Relaxed structures: Fm-3m RbBr(100) on I-4 Cu2ZnSnS4(100)

5 cells of RbBr(100) on 2 of Cu2ZnSnS4(100), with [031] along [001]; the film is strained by −0.5% and −0.7% in the plane and +0.4% along its normal. The learned potential PET-MAD placed the film on the substrate, for up to three pairs of terminations. DFT then relaxed up to 6 Å on each side of the interface, with the rest of the substrate held and the rest of the film rigid, and the same atoms of each slab alone.

The interface (30 Br, 36 Cu, 30 Rb, 72 S, 18 Sn and 18 Zn atoms), relaxed in r2SCAN+rVV10:
204
Lattice="0 10.7689 0 -10.7916 0 0 0 0 60.48" pbc="T T F"
S -9.363 9.623 7.75
S -3.967 9.623 7.75
S -6.854 6.584 7.814
S -1.458 6.584 7.814
Sn -8.13 8.156 9.063
Sn -2.735 8.156 9.063
Zn -5.644 5.97 9.514
Zn -0.248 5.97 9.514
Cu -10.537 10.191 9.456
Cu -5.141 10.191 9.456
Cu -8.105 2.675 10.282
Cu -2.709 2.675 10.282
S -9.551 1.166 10.608
S -4.156 1.166 10.608
S -6.653 4.163 10.66
S -1.258 4.163 10.66
S -6.733 9.38 10.738
S -1.338 9.38 10.738
S -9.369 6.748 10.758
S -3.973 6.748 10.758
Cu -8.063 5.372 12.035
Cu -2.667 5.372 12.035
Cu -10.773 8.05 12.019
Cu -5.377 8.05 12.019
Zn -8.083 10.719 12.032
Zn -2.687 10.719 12.032
Sn -10.763 2.676 12.123
Sn -5.367 2.676 12.123
S -6.69 6.687 13.334
S -1.294 6.687 13.334
S -9.53 9.462 13.372
S -4.134 9.462 13.372
S -6.816 1.28 13.497
S -1.42 1.28 13.497
S -9.329 4.11 13.469
S -3.933 4.11 13.469
Cu -5.396 0 14.761
Cu 0 0 14.761
Cu -8.094 2.692 14.761
Cu -2.698 2.692 14.761
Zn -5.396 5.385 14.761
Zn 0 5.385 14.761
Sn -8.094 8.077 14.761
Sn -2.698 8.077 14.761
S -9.399 1.3 16.031
S -4.003 1.3 16.031
S -6.823 4.085 16.066
S -1.428 4.085 16.066
S -9.486 6.684 16.188
S -4.091 6.684 16.188
S -6.666 9.469 16.154
S -1.27 9.469 16.154
Zn -8.094 0 17.459
Zn -2.698 0 17.459
Sn -5.396 2.692 17.459
Sn 0 2.692 17.459
Cu -8.094 5.385 17.459
Cu -2.698 5.385 17.459
Cu -5.396 8.077 17.459
Cu 0 8.077 17.459
S -6.701 6.684 18.729
S -1.305 6.684 18.729
S -9.521 9.469 18.764
S -4.125 9.469 18.764
S -6.789 1.3 18.886
S -1.393 1.3 18.886
S -9.364 4.085 18.851
S -3.968 4.085 18.851
Cu -5.396 0 20.157
Cu 0 0 20.157
Cu -8.094 2.692 20.157
Cu -2.698 2.692 20.157
Zn -5.396 5.385 20.157
Zn 0 5.385 20.157
Sn -8.094 8.077 20.157
Sn -2.698 8.077 20.157
S -9.399 1.3 21.427
S -4.003 1.3 21.427
S -6.823 4.085 21.462
S -1.428 4.085 21.462
S -6.666 9.469 21.549
S -1.27 9.469 21.549
S -9.486 6.684 21.584
S -4.091 6.684 21.584
Zn -8.094 0 22.854
Zn -2.698 0 22.854
Sn -5.396 2.692 22.854
Sn 0 2.692 22.854
Cu -8.094 5.385 22.854
Cu -2.698 5.385 22.854
Cu -5.396 8.077 22.854
Cu 0 8.077 22.854
S -6.701 6.684 24.125
S -1.305 6.684 24.125
S -9.364 4.085 24.247
S -3.968 4.085 24.247
S -9.521 9.469 24.16
S -4.125 9.469 24.16
S -6.789 1.3 24.282
S -1.393 1.3 24.282
Cu -5.396 0 25.552
Cu 0 0 25.552
Cu -8.094 2.692 25.552
Cu -2.698 2.692 25.552
Zn -5.396 5.385 25.552
Zn 0 5.385 25.552
Sn -8.094 8.077 25.552
Sn -2.698 8.077 25.552
S -9.36 1.27 26.822
S -3.965 1.276 26.828
S -6.864 4.12 26.843
S -1.466 4.11 26.85
S -6.638 9.456 26.94
S -1.258 9.457 26.949
S -9.511 6.689 26.981
S -4.1 6.687 26.984
Sn -5.436 2.674 28.173
Sn -0.038 2.657 28.173
Cu -8.143 5.366 28.28
Cu -2.747 5.353 28.284
Cu -0.051 8.03 28.316
Cu -5.397 8.066 28.31
Zn -8.07 10.719 28.287
Zn -2.691 10.719 28.3
S -6.827 6.769 29.527
S -9.434 9.357 29.535
S -9.541 4.135 29.638
S -1.447 6.727 29.587
S -4.012 9.36 29.602
S -6.614 1.177 29.717
S -1.247 1.185 29.736
S -4.158 4.156 29.662
Cu -8.07 2.677 30.062
Cu -2.687 2.699 30.094
Zn -10.539 5.949 30.776
Zn -5.186 5.955 30.78
Cu -5.61 10.178 30.827
Cu -0.225 10.223 30.772
Sn -8.045 8.179 31.236
Sn -2.652 8.132 31.311
S -9.205 6.471 32.417
S -4.083 6.669 32.526
S -1.232 9.502 32.542
S -6.931 9.805 32.484
Br -0.448 3.565 35.306
Br -4.79 1.385 35.37
Br -6.92 5.652 35.447
Rb -8.02 2.433 35.481
Rb -3.68 4.623 35.506
Rb -5.838 8.873 35.544
Rb -1.564 0.316 35.553
Rb -10.194 6.824 35.614
Br -9.124 10.014 35.58
Br -2.617 7.84 35.674
Rb -4.781 1.374 38.884
Br -8.008 2.464 38.908
Rb -0.445 3.537 38.871
Br -3.678 4.594 38.922
Rb -6.911 5.685 38.91
Br -1.541 0.323 38.952
Br -10.152 6.754 38.983
Rb -2.609 7.843 39.001
Br -5.853 8.918 38.956
Rb -9.091 10 38.959
Rb -1.528 0.305 42.365
Br -4.765 1.382 42.365
Rb -8.003 2.459 42.365
Br -0.449 3.535 42.365
Rb -3.686 4.612 42.365
Br -6.924 5.689 42.365
Rb -10.161 6.766 42.365
Br -2.607 7.843 42.365
Rb -5.845 8.92 42.365
Br -9.082 9.997 42.365
Br -1.528 0.305 45.805
Rb -4.765 1.382 45.805
Br -8.003 2.459 45.805
Rb -0.449 3.535 45.805
Br -3.686 4.612 45.805
Rb -6.924 5.689 45.805
Br -10.161 6.766 45.805
Rb -2.607 7.843 45.805
Br -5.845 8.92 45.805
Rb -9.082 9.997 45.805
Br -4.769 1.379 49.246
Br -0.453 3.533 49.246
Br -6.928 5.687 49.246
Br -2.611 7.841 49.246
Br -9.086 9.995 49.246
Rb -1.516 0.312 49.253
Rb -7.991 2.466 49.253
Rb -3.674 4.619 49.253
Rb -10.149 6.773 49.253
Rb -5.832 8.927 49.253
Br -1.527 0.301 52.678
Rb -4.764 1.379 52.676
Br -8.002 2.454 52.678
Rb -0.447 3.533 52.676
Br -3.686 4.608 52.678
Rb -6.922 5.687 52.676
Br -10.161 6.762 52.678
Rb -2.606 7.841 52.676
Br -5.844 8.916 52.678
Rb -9.081 9.995 52.676

The strained slab of Fm-3m RbBr(100) alone (30 Br and 30 Rb atoms), relaxed in r2SCAN+rVV10:
60
Lattice="0 10.7689 0 -10.7916 0 0 0 0 30.24" pbc="T T F"
Rb -1.519 0.303 6.538
Br -4.758 1.383 6.532
Rb -7.994 2.457 6.529
Br -0.442 3.534 6.535
Rb -3.679 4.609 6.531
Br -6.918 5.688 6.532
Rb -10.151 6.764 6.543
Br -2.6 7.842 6.53
Rb -5.837 8.918 6.538
Br -9.074 9.996 6.53
Rb -4.754 1.379 9.947
Rb -0.435 3.533 9.946
Rb -6.909 5.686 9.949
Br -1.517 0.303 9.96
Br -7.992 2.458 9.954
Br -3.675 4.609 9.956
Br -10.149 6.765 9.963
Rb -2.594 7.84 9.956
Br -5.834 8.918 9.96
Rb -9.07 9.995 9.953
Rb -1.521 0.307 13.398
Br -4.758 1.384 13.398
Rb -7.996 2.461 13.398
Br -0.442 3.538 13.398
Rb -3.679 4.614 13.398
Br -6.917 5.691 13.398
Rb -10.154 6.768 13.398
Br -2.6 7.845 13.398
Rb -5.838 8.922 13.398
Br -9.075 9.999 13.398
Br -1.521 0.307 16.839
Rb -4.758 1.384 16.839
Br -7.996 2.461 16.839
Rb -0.442 3.538 16.839
Br -3.679 4.614 16.839
Rb -6.917 5.691 16.839
Br -10.154 6.768 16.839
Rb -2.6 7.845 16.839
Br -5.838 8.922 16.839
Rb -9.075 9.999 16.839
Rb -1.509 0.314 20.286
Br -4.763 1.382 20.28
Rb -7.984 2.467 20.286
Br -0.446 3.535 20.28
Rb -3.667 4.621 20.286
Br -6.921 5.689 20.28
Rb -10.142 6.775 20.286
Br -2.604 7.843 20.28
Rb -5.826 8.929 20.286
Br -9.079 9.997 20.28
Br -1.521 0.303 23.712
Rb -4.757 1.381 23.71
Br -7.995 2.457 23.712
Rb -0.44 3.535 23.71
Br -3.679 4.61 23.712
Rb -6.915 5.689 23.71
Br -10.154 6.764 23.712
Rb -2.599 7.843 23.71
Br -5.837 8.918 23.712
Rb -9.074 9.996 23.71

The interface (30 Br, 36 Cu, 30 Rb, 72 S, 18 Sn and 18 Zn atoms), relaxed in r2SCAN+rVV10:
204
Lattice="0 10.7689 0 -10.7916 0 0 0 0 57.6" pbc="T T F"
S -8.949 4.797 6.662
S -3.553 4.797 6.662
S -7.422 6.274 6.766
S -2.027 6.274 6.766
Sn -8.668 8.341 7.877
Sn -3.272 8.341 7.877
Zn -5.405 5.524 8.052
Zn -0.009 5.524 8.052
Cu -8.528 3.329 8.252
Cu -3.132 3.329 8.252
Cu -10.445 10.395 8.642
Cu -5.049 10.395 8.642
S -9.293 1.409 9.185
S -3.897 1.409 9.185
S -6.723 4.079 9.338
S -1.327 4.079 9.338
S -6.783 9.297 9.35
S -1.387 9.297 9.35
S -9.54 6.74 9.56
S -4.144 6.74 9.56
Zn -8.018 10.751 10.648
Zn -2.622 10.751 10.648
Sn -10.755 2.68 10.74
Sn -5.36 2.68 10.74
Cu -8.086 5.37 10.655
Cu -2.69 5.37 10.655
Cu -5.447 8.118 10.803
Cu -0.051 8.118 10.803
S -6.726 6.667 12.007
S -1.33 6.667 12.007
S -9.498 9.521 12.017
S -4.102 9.521 12.017
S -6.78 1.289 12.133
S -1.385 1.289 12.133
S -9.333 4.083 12.116
S -3.938 4.083 12.116
Cu -5.396 0 13.413
Cu 0 0 13.413
Cu -8.094 2.692 13.413
Cu -2.698 2.692 13.413
Zn -5.396 5.385 13.413
Zn 0 5.385 13.413
Sn -8.094 8.077 13.413
Sn -2.698 8.077 13.413
S -9.399 1.3 14.683
S -4.003 1.3 14.683
S -6.823 4.085 14.718
S -1.428 4.085 14.718
S -9.486 6.684 14.84
S -4.091 6.684 14.84
S -6.666 9.469 14.805
S -1.27 9.469 14.805
Zn -8.094 0 16.111
Zn -2.698 0 16.111
Sn -5.396 2.692 16.111
Sn 0 2.692 16.111
Cu -8.094 5.385 16.111
Cu -2.698 5.385 16.111
Cu -5.396 8.077 16.111
Cu 0 8.077 16.111
S -6.701 6.684 17.381
S -1.305 6.684 17.381
S -9.521 9.469 17.416
S -4.125 9.469 17.416
S -6.789 1.3 17.538
S -1.393 1.3 17.538
S -9.364 4.085 17.503
S -3.968 4.085 17.503
Cu -5.396 0 18.808
Cu 0 0 18.808
Cu -8.094 2.692 18.808
Cu -2.698 2.692 18.808
Zn -5.396 5.385 18.808
Zn 0 5.385 18.808
Sn -8.094 8.077 18.808
Sn -2.698 8.077 18.808
S -9.399 1.3 20.079
S -4.003 1.3 20.079
S -6.823 4.085 20.113
S -1.428 4.085 20.113
S -9.486 6.684 20.236
S -4.091 6.684 20.236
S -6.666 9.469 20.201
S -1.27 9.469 20.201
Zn -8.094 0 21.506
Zn -2.698 0 21.506
Sn -5.396 2.692 21.506
Sn 0 2.692 21.506
Cu -8.094 5.385 21.506
Cu -2.698 5.385 21.506
Cu -5.396 8.077 21.506
Cu 0 8.077 21.506
S -6.701 6.684 22.777
S -1.305 6.684 22.777
S -9.521 9.469 22.811
S -4.125 9.469 22.811
S -6.789 1.3 22.934
S -1.393 1.3 22.934
S -9.364 4.085 22.899
S -3.968 4.085 22.899
Cu -5.396 0 24.204
Cu 0 0 24.204
Cu -8.094 2.692 24.204
Cu -2.698 2.692 24.204
Zn -5.396 5.385 24.204
Zn 0 5.385 24.204
Sn -8.094 8.077 24.204
Sn -2.698 8.077 24.204
S -9.414 1.292 25.475
S -4.038 1.338 25.472
S -6.806 4.062 25.501
S -1.459 4.092 25.515
S -9.512 6.712 25.612
S -4.046 6.657 25.622
S -6.707 9.531 25.589
S -1.261 9.466 25.597
Cu -8.098 5.419 26.84
Cu -5.363 8.137 26.8
Sn -0.048 2.659 26.898
Zn -2.772 10.757 26.863
Sn -5.366 2.738 26.982
Cu -2.682 5.427 27.015
Cu -0.007 8.072 26.973
Zn -8.215 10.749 26.984
S -6.639 6.717 27.958
S -4.009 9.35 28.143
S -9.397 4.097 28.158
S -1.245 6.68 28.235
S -9.429 9.325 28.312
S -1.472 1.264 28.367
S -6.897 1.396 28.418
S -3.933 4.116 28.428
Cu -5.718 10.41 28.912
Cu -0.526 10.151 29.1
Cu -7.697 3.266 29.327
Cu -2.202 3.114 29.456
Zn -5.288 5.756 29.596
Zn -10.69 5.377 29.661
Sn -7.44 8.36 29.692
Sn -2.301 8.367 29.865
S -7.186 4.78 30.799
S -8.695 6.28 30.776
S -1.321 4.271 30.993
S -4.04 7.064 30.959
Br -8.134 0.042 33.348
Br -1.574 8.748 33.332
Rb -0.575 1.28 33.481
Rb -4.895 9.655 33.546
Br -3.845 2.152 33.566
Rb -2.779 5.461 33.71
Rb -7.023 3.267 33.817
Br -10.21 4.396 33.885
Br -6.049 6.521 33.942
Rb -9.204 7.62 33.859
Rb -8.112 0.095 37.019
Br -0.548 1.157 37.01
Rb -1.664 8.727 37.033
Br -4.882 9.796 37.038
Rb -3.776 2.249 37.055
Br -2.711 5.496 37.13
Br -7.022 3.3 37.181
Rb -10.27 4.394 37.203
Rb -5.967 6.557 37.217
Br -9.229 7.66 37.192
Br -8.118 0.1 40.548
Rb -0.564 1.177 40.548
Br -3.802 2.253 40.548
Rb -7.039 3.33 40.548
Br -10.277 4.407 40.548
Rb -2.723 5.484 40.548
Br -5.96 6.561 40.548
Rb -9.197 7.638 40.548
Br -1.643 8.715 40.548
Rb -4.881 9.792 40.548
Rb -8.118 0.1 43.989
Br -0.564 1.177 43.989
Rb -3.802 2.253 43.989
Br -7.039 3.33 43.989
Rb -10.277 4.407 43.989
Br -2.723 5.484 43.989
Rb -5.96 6.561 43.989
Br -9.197 7.638 43.989
Rb -1.643 8.715 43.989
Br -4.881 9.792 43.989
Br -8.123 0.097 47.43
Rb -0.552 1.183 47.437
Br -3.806 2.251 47.43
Rb -7.027 3.337 47.437
Br -10.281 4.405 47.43
Rb -2.711 5.491 47.437
Br -5.964 6.559 47.43
Rb -9.186 7.645 47.437
Br -1.647 8.713 47.43
Rb -4.869 9.799 47.437
Rb -8.117 0.097 50.86
Br -0.564 1.172 50.862
Rb -3.8 2.251 50.86
Br -7.039 3.326 50.862
Rb -10.275 4.405 50.86
Br -2.722 5.48 50.862
Rb -5.959 6.559 50.86
Br -9.197 7.634 50.862
Rb -1.642 8.712 50.86
Br -4.88 9.787 50.862
